Relaxed point defects in HgGa4Sb4Te (R3m)

Each is one defect in a periodic cell, named by the atoms that it adds and removes. Nearby atoms may have rearranged, and its site needn't be the most stable one. Unless it was free, the lattice is the bulk crystal's, which may come from another functional.

One interstitial Ga atom (Ga29Hg7Sb28Te7, charge +1), loosely relaxed in r2SCAN:
71
Lattice="-8.7513 -7.5789 0 2.1878 -11.3683 0 0 -2.5263 18.0987" pbc="T T T"
Hg -6.519 -18.822 0.038
Hg -4.676 -14.942 0.006
Hg -1.854 -3.565 0.023
Hg -6.568 -11.432 0.072
Hg -2.126 -11.442 0.053
Hg -0.151 -7.689 0.058
Ga -4.377 -5.052 0.581
Sb -4.383 -7.626 2.743
Sb -6.572 -18.924 2.754
Sb -4.436 -15.114 2.759
Sb -6.574 -11.356 2.778
Sb -2.204 -11.363 2.767
Sb -0.024 -7.573 2.766
Sb -2.152 -3.743 2.762
Ga -4.376 -5.053 3.539
Ga -6.587 -16.427 3.626
Ga -4.377 -12.618 3.641
Ga 0.007 -12.604 3.628
Ga -2.175 -8.861 3.634
Ga -6.581 -8.846 3.621
Ga 0.015 -5.07 3.629
Sb -4.385 -5.042 6.229
Sb -6.572 -16.412 6.28
Sb -4.387 -12.625 6.293
Sb -0.009 -12.613 6.281
Sb -6.576 -8.834 6.275
Sb -2.196 -8.835 6.284
Sb -0.008 -5.05 6.283
Ga -4.364 -17.686 7.116
Ga -6.56 -13.904 7.146
Ga -2.181 -13.903 7.123
Ga -4.373 -10.106 7.129
Ga 0.005 -10.105 7.145
Ga -2.193 -6.315 7.121
Ga -0.002 -2.532 7.127
Sb -4.373 -17.677 9.775
Sb -6.563 -13.879 9.802
Sb -2.191 -13.884 9.782
Sb -4.372 -10.084 9.783
Sb -0.003 -10.089 9.797
Sb -2.199 -6.293 9.777
Sb -0.004 -2.516 9.784
Ga -6.548 -18.95 10.637
Ga -4.36 -15.17 10.634
Ga -6.546 -11.357 10.63
Ga -2.179 -11.367 10.64
Ga -4.361 -7.576 10.64
Ga -0.003 -7.57 10.631
Ga -2.182 -3.787 10.646
Sb -6.554 -18.956 13.304
Sb -4.358 -15.167 13.298
Sb -6.562 -11.362 13.289
Sb -2.181 -11.365 13.307
Sb -4.369 -7.584 13.302
Sb -0.009 -7.586 13.291
Sb -2.189 -3.788 13.312
Ga -6.549 -16.432 14.1
Ga -4.365 -12.648 14.093
Ga 0.015 -12.642 14.146
Ga 0.017 -5.072 14.101
Ga -2.166 -16.449 14.162
Ga -6.541 -8.853 14.157
Ga -2.179 -8.859 14.165
Te -6.795 -16.41 16.737
Te -4.36 -12.832 16.731
Te 0.173 -4.911 16.736
Te -2.177 -16.482 16.814
Te -0.013 -12.667 16.789
Te -6.502 -8.778 16.804
Te -2.218 -8.785 16.817
Hg -4.339 -10.469 18.087

One interstitial Ga atom (Ga29Hg7Sb28Te7, charge +2, atomic moments summing to 0.6 μB), relaxed in r2SCAN:
71
Lattice="-8.7513 -7.5789 0 2.1878 -11.3683 0 0 -2.5263 18.0987" pbc="T T T"
Hg -2.391 -11.247 0.078
Hg -4.382 -7.623 0.084
Hg -8.525 -7.443 0.081
Hg -2.132 -4.031 0.086
Hg -4.579 -15.26 0.179
Hg -6.387 -11.611 0.159
Hg -0.011 -7.359 0.172
Sb -6.577 -18.927 2.784
Sb -6.58 -11.358 2.838
Sb -2.21 -11.351 2.786
Sb -4.387 -7.566 2.783
Sb -2.186 -3.778 2.789
Sb -4.38 -15.135 2.86
Sb -0.008 -7.573 2.856
Ga -0.006 -12.626 3.597
Ga -6.567 -8.825 3.628
Ga -2.205 -8.85 3.642
Ga -4.355 -5.061 3.63
Ga -6.549 -16.433 3.665
Ga -4.374 -12.613 3.668
Ga -0.003 -5.056 3.668
Sb -6.575 -16.418 6.307
Sb -4.376 -12.623 6.311
Sb -0.011 -12.619 6.259
Sb -6.577 -8.829 6.282
Sb -2.204 -8.83 6.291
Sb -4.374 -5.042 6.283
Sb -0.009 -5.035 6.31
Ga -4.362 -17.685 7.13
Ga -6.559 -13.9 7.133
Ga -2.172 -13.9 7.131
Ga -4.379 -10.104 7.131
Ga -0.009 -10.112 7.129
Ga -2.182 -6.316 7.142
Ga -0.005 -2.517 7.13
Sb -4.377 -17.676 9.782
Sb -6.567 -13.886 9.784
Sb -2.192 -13.885 9.79
Sb -4.385 -10.091 9.781
Sb -0.014 -10.101 9.781
Sb -2.19 -6.31 9.795
Sb -0.002 -2.508 9.787
Ga -6.56 -18.942 10.615
Ga -4.369 -15.165 10.619
Ga -6.556 -11.372 10.613
Ga -2.191 -11.372 10.62
Ga -4.368 -7.582 10.622
Ga 0.012 -7.588 10.619
Ga -2.178 -3.792 10.612
Sb -6.552 -18.93 13.271
Sb -4.389 -15.14 13.281
Sb -6.541 -11.356 13.272
Sb -2.205 -11.35 13.278
Sb -4.385 -7.591 13.279
Sb 0.002 -7.594 13.28
Sb -2.184 -3.788 13.345
Ga -2.232 -16.462 14.124
Ga -6.548 -16.429 14.091
Ga -4.362 -12.639 14.117
Ga 0.008 -12.576 14.102
Ga -6.562 -8.853 14.103
Ga -2.18 -8.844 14.102
Ga 0.081 -5.094 14.117
Ga 0.016 -15.175 16.205
Te -2.209 -8.945 16.747
Te -6.456 -8.775 16.745
Te -6.584 -16.49 16.751
Te -2.239 -16.445 16.831
Te -4.501 -12.615 16.762
Te -0.008 -12.579 16.806
Te 0.099 -5.07 16.826

Hg in place of one Te atom (Ga28Hg8Sb28Te6, charge -2), relaxed in r2SCAN:
70
Lattice="-8.7513 -7.5789 0 2.1878 -11.3683 0 0 -2.5263 18.0987" pbc="T T T"
Hg -4.336 -14.55 0.13
Hg -6.408 -12.339 0.415
Sb -6.576 -18.947 2.619
Sb -2.21 -11.382 2.67
Sb -4.385 -7.615 2.657
Sb -0.047 -7.631 2.662
Sb -2.155 -3.829 2.691
Sb -4.343 -15.19 2.82
Sb -6.57 -11.405 2.955
Ga 0.014 -12.656 3.501
Ga -6.594 -16.446 3.556
Ga -2.191 -8.891 3.588
Ga -6.576 -8.816 3.561
Ga -4.325 -5.113 3.563
Ga -4.328 -12.684 3.692
Ga -0.015 -5.176 3.651
Sb -6.582 -16.431 6.234
Sb 0.007 -12.635 6.191
Sb -6.58 -8.851 6.239
Sb -4.364 -5.078 6.243
Sb -4.344 -12.645 6.343
Sb -2.229 -8.86 6.269
Sb -0.032 -5.094 6.294
Ga -4.377 -17.702 7.099
Ga -6.556 -13.921 7.144
Ga -2.127 -13.93 7.121
Ga -0.015 -10.129 7.109
Ga -0.005 -2.569 7.081
Ga -4.388 -10.124 7.166
Ga -2.205 -6.353 7.167
Sb -0.011 -2.582 9.737
Sb -4.399 -17.694 9.756
Sb -6.575 -13.91 9.811
Sb -2.152 -13.902 9.779
Sb -4.402 -10.111 9.828
Sb -0.028 -10.119 9.779
Sb -2.231 -6.322 9.819
Ga -6.574 -19.025 10.561
Ga -4.33 -15.172 10.612
Ga -6.572 -11.393 10.699
Ga -2.198 -11.4 10.689
Ga -4.411 -7.592 10.692
Ga -0.033 -7.597 10.66
Ga -2.168 -3.808 10.723
Sb -6.602 -19.035 13.188
Sb -4.397 -15.18 13.244
Sb -4.428 -7.58 13.343
Sb -0.052 -7.594 13.304
Sb -6.602 -11.376 13.373
Sb -2.227 -11.404 13.359
Sb -2.196 -3.795 13.396
Ga -6.592 -16.524 13.899
Ga -2.206 -16.429 14.203
Ga -4.416 -12.697 14.221
Ga -2.233 -8.873 14.178
Ga -6.603 -8.843 14.234
Ga -0.006 -12.631 14.254
Ga -0.004 -5.101 14.272
Hg -6.245 -16.545 16.32
Te -1.954 -16.225 16.813
Te -2.398 -8.946 16.786
Te -4.648 -12.881 16.857
Te 0.099 -12.21 16.86
Te -6.642 -8.529 16.856
Te 0.261 -5.176 16.885
Hg -0.061 -2.557 17.904
Hg -2.128 -13.561 17.984
Hg -4.675 -10.256 17.987
Hg -2.053 -6.37 18.017
Hg 0.22 -9.197 18.053

Hg in place of one Te atom (Ga28Hg8Sb28Te6, charge -1, atomic moments summing to 0.5 μB), relaxed in r2SCAN:
70
Lattice="-8.7513 -7.5789 0 2.1878 -11.3683 0 0 -2.5263 18.0987" pbc="T T T"
Hg -4.333 -14.714 0.103
Hg 0.227 -6.981 0.087
Hg -6.516 -12.323 0.38
Sb -6.588 -18.935 2.646
Sb -2.213 -11.352 2.67
Sb -4.4 -7.579 2.662
Sb -2.181 -3.791 2.679
Sb -4.379 -15.144 2.819
Sb -0.039 -7.579 2.789
Sb -6.583 -11.369 2.925
Ga -0.002 -12.635 3.522
Ga -6.583 -16.448 3.587
Ga -2.223 -8.869 3.585
Ga -6.581 -8.797 3.57
Ga -4.344 -5.074 3.555
Ga -4.344 -12.63 3.68
Ga -0.031 -5.087 3.673
Sb 0.002 -12.621 6.2
Sb -6.579 -8.841 6.243
Sb -4.376 -5.06 6.236
Sb -6.578 -16.428 6.257
Sb -4.349 -12.63 6.329
Sb -2.226 -8.842 6.262
Sb -0.041 -5.075 6.305
Ga -4.366 -17.699 7.112
Ga -6.558 -13.908 7.129
Ga -2.134 -13.915 7.113
Ga -0.019 -10.118 7.112
Ga -0.007 -2.554 7.088
Ga -4.385 -10.113 7.162
Ga -2.216 -6.34 7.158
Sb -0.006 -2.578 9.739
Sb -4.381 -17.7 9.768
Sb -6.568 -13.91 9.793
Sb -2.148 -13.898 9.77
Sb -4.393 -10.114 9.824
Sb -0.025 -10.117 9.778
Sb -2.227 -6.323 9.813
Ga -6.568 -19.021 10.548
Ga -4.324 -15.17 10.587
Ga -0.022 -7.595 10.641
Ga -6.566 -11.399 10.685
Ga -2.192 -11.401 10.688
Ga -4.39 -7.604 10.699
Ga -2.165 -3.812 10.707
Sb -6.583 -19.038 13.174
Sb -4.369 -15.172 13.223
Sb -0.018 -7.602 13.29
Sb -6.587 -11.384 13.358
Sb -2.217 -11.406 13.363
Sb -4.394 -7.597 13.358
Sb -2.179 -3.806 13.384
Ga -6.538 -16.53 13.878
Ga -2.198 -16.438 14.173
Ga -4.405 -12.7 14.219
Ga 0.01 -12.639 14.217
Ga -6.587 -8.855 14.205
Ga -2.186 -8.879 14.189
Ga 0.012 -5.111 14.25
Hg -6.38 -16.547 16.325
Te -2.056 -16.211 16.799
Te 0.122 -12.309 16.847
Te -2.277 -8.937 16.816
Te -6.642 -8.586 16.837
Te -4.662 -12.86 16.859
Te 0.239 -5.212 16.87
Hg -2.165 -13.532 18
Hg -4.6 -10.224 17.994
Hg -2.115 -6.328 18.004
Hg -0.026 -2.609 17.96

Hg in place of one Sb atom (Ga28Hg8Sb27Te7, charge +3), relaxed in r2SCAN:
70
Lattice="-8.7513 -7.5789 0 2.1878 -11.3683 0 0 -2.5263 18.0987" pbc="T T T"
Hg -2.12 -11.494 0.013
Hg 0.049 -7.461 0.001
Sb -4.358 -15.165 2.671
Sb -6.618 -11.391 2.686
Sb -2.225 -11.38 2.723
Sb -0.013 -7.582 2.713
Sb -4.337 -7.512 2.69
Sb -2.153 -3.816 2.684
Hg -6.609 -18.913 3.304
Ga -4.437 -12.644 3.627
Ga -2.189 -8.855 3.632
Ga -4.36 -5.009 3.624
Ga -6.543 -16.124 3.735
Ga -0.229 -12.781 3.723
Ga -6.296 -8.966 3.715
Ga -0.004 -5.05 3.662
Sb -6.579 -16.401 6.342
Sb -4.4 -12.623 6.269
Sb -0.011 -12.62 6.328
Sb -6.598 -8.815 6.315
Sb -2.208 -8.82 6.274
Sb -4.377 -5.041 6.264
Sb -0.016 -5.045 6.292
Ga -2.228 -13.917 7.145
Ga -4.356 -10.119 7.14
Ga -4.359 -17.658 7.159
Ga -6.572 -13.855 7.176
Ga -0.028 -10.093 7.16
Ga -2.192 -6.312 7.151
Ga -0.01 -2.546 7.167
Sb -4.38 -17.67 9.802
Sb -6.572 -13.883 9.82
Sb -2.192 -13.879 9.795
Sb -4.397 -10.085 9.794
Sb -0.009 -10.1 9.801
Sb -2.194 -6.293 9.794
Sb -0.004 -2.508 9.811
Ga -4.369 -15.16 10.638
Ga -2.195 -11.366 10.622
Ga -4.363 -7.571 10.633
Ga -0.007 -7.587 10.627
Ga -6.555 -18.946 10.657
Ga -6.564 -11.367 10.66
Ga -2.178 -3.783 10.653
Sb -6.561 -18.954 13.318
Sb -4.365 -15.158 13.295
Sb -6.565 -11.364 13.322
Sb -2.207 -11.361 13.28
Sb -4.352 -7.574 13.283
Sb 0.001 -7.599 13.275
Sb -2.181 -3.782 13.315
Ga -6.545 -16.435 14.099
Ga -2.165 -16.435 14.113
Ga -4.369 -12.649 14.117
Ga -0.014 -12.628 14.122
Ga -2.17 -8.861 14.128
Ga -6.522 -8.838 14.12
Ga 0.013 -5.099 14.104
Te -6.569 -16.384 16.748
Te -2.2 -16.454 16.762
Te -4.293 -12.692 16.766
Te -0.101 -12.525 16.787
Te -2.2 -8.887 16.776
Te -6.397 -8.787 16.778
Te -0.007 -5.25 16.76
Hg 0.021 -2.569 17.06
Hg -4.444 -17.631 18.048
Hg -6.438 -13.873 18.072
Hg -4.306 -10.255 18.086
Hg -2.29 -6.398 18.065

Ga in place of one Te atom (Ga29Hg7Sb28Te6, charge -1), relaxed in r2SCAN:
70
Lattice="-8.7513 -7.5789 0 2.1878 -11.3683 0 0 -2.5263 18.0987" pbc="T T T"
Hg -6.901 -11.964 0.17
Sb -6.553 -18.934 2.675
Sb -4.327 -15.161 2.67
Sb -2.172 -11.354 2.679
Sb -4.371 -7.604 2.7
Sb 0.006 -7.565 2.701
Sb -2.15 -3.813 2.703
Sb -6.562 -11.397 2.83
Ga -6.523 -16.41 3.544
Ga 0.03 -12.648 3.53
Ga -4.341 -5.071 3.549
Ga -4.323 -12.677 3.589
Ga -2.158 -8.86 3.571
Ga -6.558 -8.844 3.568
Ga 0.014 -5.104 3.67
Sb -6.564 -16.416 6.226
Sb 0.007 -12.629 6.214
Sb -6.568 -8.842 6.242
Sb -4.366 -5.058 6.23
Sb -4.357 -12.628 6.261
Sb -2.191 -8.834 6.25
Sb -0.016 -5.06 6.311
Ga -4.362 -17.69 7.096
Ga -6.543 -13.909 7.127
Ga -2.155 -13.911 7.108
Ga -4.364 -10.113 7.128
Ga 0.009 -10.118 7.108
Ga 0.006 -2.537 7.115
Ga -2.195 -6.33 7.154
Sb -4.38 -17.686 9.76
Sb -6.566 -13.904 9.795
Sb -2.182 -13.894 9.777
Sb -4.385 -10.1 9.8
Sb -0.017 -10.112 9.783
Sb -2.213 -6.303 9.811
Sb -0.005 -2.534 9.775
Ga -6.554 -18.972 10.623
Ga -4.351 -15.179 10.642
Ga -6.56 -11.387 10.669
Ga -2.194 -11.392 10.686
Ga -4.383 -7.585 10.684
Ga -0.016 -7.592 10.653
Ga -2.178 -3.783 10.695
Sb -6.564 -18.942 13.27
Sb -4.401 -15.195 13.296
Sb -6.579 -11.38 13.338
Sb -4.403 -7.571 13.345
Sb -0.029 -7.596 13.309
Sb -2.218 -11.391 13.366
Sb -2.193 -3.766 13.368
Ga -6.596 -16.453 14.176
Ga -2.183 -16.42 14.217
Ga -4.402 -12.705 14.207
Ga 0.032 -12.601 14.22
Ga -6.579 -8.861 14.201
Ga -2.213 -8.861 14.186
Ga -0.004 -5.087 14.189
Ga -6.374 -16.52 16.559
Te -2.048 -16.277 16.842
Te -4.629 -12.964 16.845
Te -2.325 -8.983 16.816
Te -6.512 -8.719 16.83
Te 0.061 -5.073 16.825
Te 0.137 -12.243 16.854
Hg -6.555 -21.424 18.009
Hg -4.518 -17.322 18.015
Hg -2.094 -13.638 18.012
Hg -2.169 -6.413 18.043
Hg -4.562 -10.377 18.062
Hg 0.242 -9.405 18.089

Ga in place of one Hg atom (Ga29Hg6Sb28Te7, charge +1), relaxed in r2SCAN:
70
Lattice="-8.7513 -7.5789 0 2.1878 -11.3683 0 0 -2.5263 18.0987" pbc="T T T"
Hg -4.435 -15.13 0.034
Hg -6.486 -11.357 0.03
Hg -2.213 -11.436 0.031
Hg -4.337 -7.589 0.045
Hg 0.001 -7.556 0.036
Hg -2.226 -3.786 0.041
Sb -6.573 -18.939 2.521
Sb -6.572 -11.37 2.745
Sb -2.207 -11.363 2.748
Sb -4.383 -15.15 2.75
Sb -4.383 -7.565 2.756
Sb -0.018 -7.574 2.752
Sb -2.193 -3.784 2.756
Ga -6.56 -16.45 3.539
Ga 0.02 -12.622 3.541
Ga -6.579 -8.843 3.539
Ga -4.376 -12.643 3.609
Ga -2.189 -8.854 3.607
Ga -4.369 -5.055 3.608
Ga 0.004 -5.064 3.604
Sb -6.571 -16.437 6.221
Sb 0.015 -12.605 6.222
Sb -6.591 -8.823 6.221
Sb -4.383 -12.625 6.265
Sb -2.199 -8.834 6.267
Sb -4.381 -5.04 6.268
Sb -0.009 -5.049 6.265
Ga -4.371 -17.69 7.113
Ga -6.559 -13.918 7.096
Ga -2.165 -13.886 7.098
Ga -4.386 -10.105 7.104
Ga 0.005 -10.105 7.124
Ga -2.185 -6.322 7.133
Ga 0.004 -2.529 7.108
Sb -4.383 -17.679 9.78
Sb -6.569 -13.897 9.767
Sb -2.184 -13.879 9.769
Sb -4.385 -10.101 9.778
Sb -0.005 -10.086 9.794
Sb -2.205 -6.313 9.801
Sb -0.005 -2.518 9.774
Ga -6.559 -18.953 10.638
Ga -4.362 -15.161 10.628
Ga -6.56 -11.382 10.629
Ga -2.18 -3.792 10.636
Ga -2.175 -11.373 10.65
Ga -4.386 -7.598 10.661
Ga 0.007 -7.569 10.662
Sb -6.563 -18.936 13.312
Sb -4.373 -15.156 13.299
Sb -6.558 -11.376 13.307
Sb -2.17 -11.37 13.332
Sb -4.394 -7.595 13.341
Sb -0.006 -7.555 13.34
Sb -2.196 -3.792 13.311
Ga -6.553 -16.419 14.154
Ga -2.185 -16.441 14.155
Ga 0.041 -12.659 14.169
Ga -4.354 -12.647 14.153
Ga -6.585 -8.876 14.17
Ga -2.177 -8.854 14.165
Ga 0.009 -5.028 14.176
Te -2.224 -16.461 16.793
Te -6.591 -16.388 16.792
Te -4.337 -12.607 16.793
Te -2.189 -8.827 16.806
Te 0.053 -12.68 16.864
Te -6.647 -8.888 16.867
Te 0.003 -4.965 16.872
Ga -0.006 -2.527 17.889

Hg in place of one Ga atom (Ga63Hg17Sb64Te16, charge -1), relaxed in r2SCAN:
160
Lattice="-17.5026 0 0 -8.7513 -15.1577 0 -8.7513 5.0526 18.0987" pbc="T T T"
Hg -17.504 -15.139 0.024
Hg -10.939 -11.37 0.002
Hg -6.565 -11.368 0.001
Hg -21.859 -7.594 0.023
Hg -13.147 -7.597 0.023
Hg -8.753 -7.591 0.01
Hg -15.308 -3.796 0.002
Hg -10.943 -3.792 0.011
Hg -6.562 -3.795 0.009
Hg -2.193 -3.796 0.002
Hg -17.502 -0.006 0.009
Hg -13.123 -0.01 0.001
Hg -4.381 -0.012 0.001
Sb -24.068 -11.369 2.731
Sb -19.684 -11.363 2.71
Sb -15.323 -11.365 2.712
Sb -10.942 -11.37 2.731
Sb -21.873 -7.582 2.747
Sb -17.503 -7.59 2.71
Sb -13.135 -7.585 2.748
Sb -8.753 -7.583 2.74
Sb -19.691 -3.788 2.731
Sb -15.317 -3.791 2.73
Sb -10.944 -3.789 2.741
Sb -6.563 -3.789 2.74
Sb -17.504 0 2.74
Sb -13.13 0.002 2.73
Sb -8.755 0.008 2.748
Sb -4.378 -0.001 2.73
Ga -26.256 -12.628 3.606
Ga -21.865 -12.62 3.574
Ga -17.504 -12.621 3.591
Ga -13.142 -12.623 3.573
Ga -24.065 -8.842 3.598
Ga -19.685 -8.843 3.591
Ga -15.322 -8.846 3.593
Ga -10.942 -8.845 3.6
Ga -17.505 -5.068 3.572
Ga -13.132 -5.054 3.598
Ga -8.753 -5.052 3.595
Ga -21.877 -5.05 3.597
Ga -19.694 -1.261 3.606
Ga -15.315 -1.263 3.604
Ga -10.944 -1.258 3.597
Ga -6.565 -1.258 3.598
Sb -21.86 -12.623 6.228
Sb -13.14 -12.623 6.226
Sb -17.503 -5.073 6.224
Sb -26.251 -12.641 6.267
Sb -17.501 -12.627 6.253
Sb -24.067 -8.843 6.261
Sb -19.686 -8.844 6.254
Sb -15.316 -8.843 6.255
Sb -10.934 -8.848 6.261
Sb -13.127 -5.052 6.261
Sb -8.751 -5.053 6.261
Sb -21.876 -5.047 6.259
Sb -19.68 -1.258 6.267
Sb -15.323 -1.26 6.265
Sb -10.944 -1.264 6.259
Sb -6.559 -1.263 6.261
Ga -26.25 -10.114 7.133
Ga -21.874 -10.105 7.12
Ga -17.5 -10.104 7.127
Ga -13.128 -10.106 7.122
Ga -24.06 -6.315 7.127
Ga -19.688 -6.317 7.118
Ga -15.319 -6.316 7.122
Ga -10.942 -6.319 7.127
Ga -17.502 -2.564 7.117
Ga -21.868 -2.518 7.132
Ga -13.136 -2.522 7.131
Ga -8.753 -2.52 7.124
Ga -19.717 1.282 7.12
Ga -15.283 1.279 7.121
Ga -10.936 1.268 7.122
Ga -6.562 1.269 7.119
Sb -17.504 -2.615 9.747
Sb -19.761 1.307 9.75
Sb -26.246 -10.118 9.787
Sb -21.863 -10.091 9.778
Sb -17.495 -10.105 9.782
Sb -13.129 -10.092 9.778
Sb -24.063 -6.316 9.783
Sb -19.696 -6.334 9.776
Sb -15.309 -6.327 9.778
Sb -10.94 -6.316 9.784
Sb -21.864 -2.519 9.786
Sb -13.138 -2.518 9.785
Sb -8.752 -2.526 9.781
Sb -15.245 1.301 9.75
Sb -10.918 1.266 9.779
Sb -6.578 1.265 9.776
Ga -28.458 -11.365 10.63
Ga -24.034 -11.367 10.629
Ga -19.683 -11.366 10.64
Ga -15.307 -11.365 10.642
Ga -26.252 -7.587 10.636
Ga -21.872 -7.58 10.639
Ga -17.502 -7.578 10.64
Ga -13.135 -7.58 10.634
Ga -24.056 -3.78 10.634
Ga -19.679 -3.816 10.63
Ga -15.327 -3.807 10.63
Ga -10.95 -3.783 10.638
Ga -21.892 0.026 10.629
Hg -17.507 -0.007 10.643
Ga -13.109 0.026 10.628
Ga -8.748 0.006 10.639
Sb -28.425 -11.379 13.297
Sb -24.072 -11.381 13.297
Sb -19.689 -11.374 13.302
Sb -15.306 -11.37 13.303
Sb -26.249 -7.585 13.297
Sb -21.876 -7.579 13.3
Sb -17.503 -7.577 13.301
Sb -13.121 -7.578 13.297
Sb -24.062 -3.785 13.296
Sb -19.689 -3.773 13.297
Sb -15.323 -3.776 13.297
Sb -10.944 -3.789 13.299
Sb -21.86 -0.003 13.296
Sb -13.141 -0.007 13.297
Sb -8.748 -0.004 13.3
Sb -17.502 0 13.406
Ga -28.438 -8.853 14.143
Ga -24.06 -8.855 14.143
Ga -19.688 -8.844 14.147
Ga -15.312 -8.838 14.143
Ga -26.252 -5.052 14.134
Ga -21.869 -5.046 14.143
Ga -17.506 -5.043 14.141
Ga -13.141 -5.047 14.142
Ga -24.052 -1.254 14.144
Ga -10.949 -1.256 14.143
Ga -21.864 2.524 14.142
Ga -13.131 2.52 14.143
Ga -8.746 2.526 14.145
Ga -19.676 -1.253 14.203
Ga -15.328 -1.256 14.2
Ga -17.498 2.513 14.202
Te -32.813 -8.843 16.781
Te -28.439 -8.842 16.779
Te -24.063 -8.844 16.78
Te -19.689 -8.845 16.784
Te -30.627 -5.053 16.779
Te -26.252 -5.054 16.764
Te -21.878 -5.056 16.78
Te -17.501 -5.053 16.779
Te -28.438 -1.265 16.78
Te -24.064 -1.265 16.781
Te -19.711 -1.277 16.838
Te -15.291 -1.279 16.835
Te -26.25 2.523 16.782
Te -21.873 2.524 16.779
Te -13.126 2.521 16.78
Te -17.5 2.553 16.837
Hg -28.439 -6.318 18.081
Hg -24.074 -6.32 18.083
Hg -26.254 -2.538 18.081

Sb in place of one Te atom (Ga64Hg16Sb65Te15, charge -1), relaxed in r2SCAN:
160
Lattice="-17.5026 0 0 -8.7513 -15.1577 0 -8.7513 5.0526 18.0987" pbc="T T T"
Hg -10.938 -11.369 0.005
Hg -6.563 -11.363 0.003
Hg -15.311 -3.8 0.004
Hg -2.196 -3.793 0.004
Hg -17.503 -0.004 0.003
Hg -13.132 -0.014 0.005
Hg -4.388 -0.01 0.002
Sb -24.067 -11.372 2.734
Sb -19.702 -11.377 2.706
Sb -15.307 -11.38 2.706
Sb -10.942 -11.373 2.735
Sb -21.87 -7.585 2.717
Sb -17.503 -7.569 2.707
Sb -13.139 -7.588 2.716
Sb -8.753 -7.582 2.726
Sb -19.688 -3.791 2.735
Sb -15.319 -3.793 2.734
Sb -10.943 -3.79 2.726
Sb -6.565 -3.789 2.727
Sb -17.505 -0.003 2.733
Sb -13.131 0.001 2.735
Sb -8.756 0.009 2.714
Sb -4.378 0.001 2.733
Ga -26.255 -12.629 3.589
Ga -21.872 -12.627 3.597
Ga -17.504 -12.613 3.577
Ga -13.136 -12.628 3.597
Ga -19.673 -8.853 3.575
Ga -15.334 -8.855 3.577
Ga -24.059 -8.838 3.579
Ga -10.949 -8.839 3.579
Ga -21.879 -5.06 3.579
Ga -17.503 -5.063 3.599
Ga -13.129 -5.063 3.579
Ga -8.753 -5.053 3.582
Ga -19.696 -1.264 3.59
Ga -15.314 -1.266 3.589
Ga -10.935 -1.259 3.581
Ga -6.574 -1.257 3.578
Sb -17.503 -12.631 6.245
Sb -24.063 -8.843 6.247
Sb -19.689 -8.844 6.243
Sb -15.316 -8.845 6.245
Sb -10.941 -8.843 6.247
Sb -21.877 -5.055 6.247
Sb -13.128 -5.057 6.247
Sb -8.751 -5.053 6.249
Sb -10.94 -1.263 6.249
Sb -6.566 -1.262 6.246
Sb -26.255 -12.634 6.254
Sb -21.881 -12.636 6.26
Sb -13.124 -12.634 6.261
Sb -17.502 -5.05 6.262
Sb -19.691 -1.263 6.255
Sb -15.317 -1.264 6.254
Ga -26.252 -10.105 7.116
Ga -21.874 -10.104 7.119
Ga -17.502 -10.106 7.116
Ga -13.129 -10.103 7.121
Ga -24.064 -6.317 7.123
Ga -19.69 -6.32 7.12
Ga -15.314 -6.321 7.122
Ga -10.939 -6.317 7.122
Ga -21.88 -2.527 7.117
Ga -17.504 -2.524 7.129
Ga -13.128 -2.529 7.117
Ga -8.751 -2.525 7.123
Ga -19.689 1.262 7.129
Ga -15.317 1.263 7.128
Ga -10.935 1.264 7.123
Ga -6.567 1.264 7.121
Sb -26.252 -10.109 9.773
Sb -21.879 -10.104 9.779
Sb -17.503 -10.107 9.776
Sb -13.126 -10.103 9.781
Sb -24.066 -6.317 9.783
Sb -19.694 -6.319 9.779
Sb -15.311 -6.318 9.781
Sb -10.935 -6.316 9.782
Sb -21.877 -2.527 9.775
Sb -17.503 -2.524 9.786
Sb -13.126 -2.528 9.774
Sb -8.749 -2.531 9.783
Sb -19.685 1.261 9.785
Sb -15.315 1.26 9.785
Sb -10.934 1.259 9.782
Sb -6.564 1.261 9.781
Ga -28.44 -11.368 10.646
Ga -24.066 -11.37 10.649
Ga -19.691 -11.368 10.644
Ga -15.314 -11.368 10.647
Ga -17.503 -7.578 10.643
Ga -19.691 -3.789 10.648
Ga -15.314 -3.787 10.645
Ga -21.876 0 10.645
Ga -13.125 -0.001 10.646
Ga -26.252 -7.587 10.654
Ga -21.88 -7.579 10.66
Ga -13.122 -7.576 10.657
Ga -24.058 -3.788 10.659
Ga -10.943 -3.786 10.658
Ga -17.5 0.001 10.658
Ga -8.749 -0.005 10.658
Sb -28.439 -11.37 13.304
Sb -24.067 -11.371 13.307
Sb -19.689 -11.372 13.304
Sb -15.312 -11.372 13.306
Sb -26.256 -7.578 13.309
Sb -21.887 -7.579 13.321
Sb -17.503 -7.582 13.304
Sb -13.119 -7.576 13.317
Sb -24.069 -3.796 13.315
Sb -19.691 -3.791 13.306
Sb -15.311 -3.79 13.303
Sb -10.934 -3.796 13.313
Sb -21.876 -0.006 13.304
Sb -17.499 -0.003 13.314
Sb -13.124 -0.007 13.305
Sb -8.751 -0.012 13.319
Ga -28.434 -8.847 14.175
Ga -24.078 -8.848 14.177
Ga -19.694 -8.842 14.156
Ga -15.31 -8.84 14.154
Ga -26.252 -5.058 14.195
Ga -17.5 -5.05 14.15
Ga -21.877 -5.045 14.178
Ga -13.126 -5.045 14.176
Ga -24.057 -1.27 14.174
Ga -19.687 -1.264 14.16
Ga -15.311 -1.264 14.162
Ga -10.945 -1.271 14.179
Ga -21.872 2.521 14.152
Ga -17.503 2.524 14.158
Ga -13.128 2.521 14.15
Ga -8.749 2.519 14.155
Te -32.817 -8.84 16.788
Te -28.47 -8.835 16.798
Te -24.049 -8.837 16.8
Te -19.691 -8.845 16.79
Te -30.63 -5.072 16.798
Sb -26.259 -5.051 16.786
Te -21.878 -5.086 16.799
Te -17.502 -5.052 16.782
Te -24.072 -1.253 16.797
Te -19.696 -1.274 16.791
Te -15.301 -1.268 16.792
Te -28.414 -1.249 16.801
Te -26.25 2.525 16.789
Te -21.874 2.521 16.783
Te -17.503 2.534 16.789
Te -13.128 2.523 16.782
Hg -26.266 -10.076 18.077
Hg -28.309 -6.246 18.064
Hg -24.216 -6.249 18.066
Hg -26.245 -2.683 18.066
Hg -21.905 -2.564 18.079
Hg -30.593 -2.541 18.08
Hg -17.5 -2.529 18.095
Hg -19.69 1.251 18.094
Hg -15.322 1.259 18.095
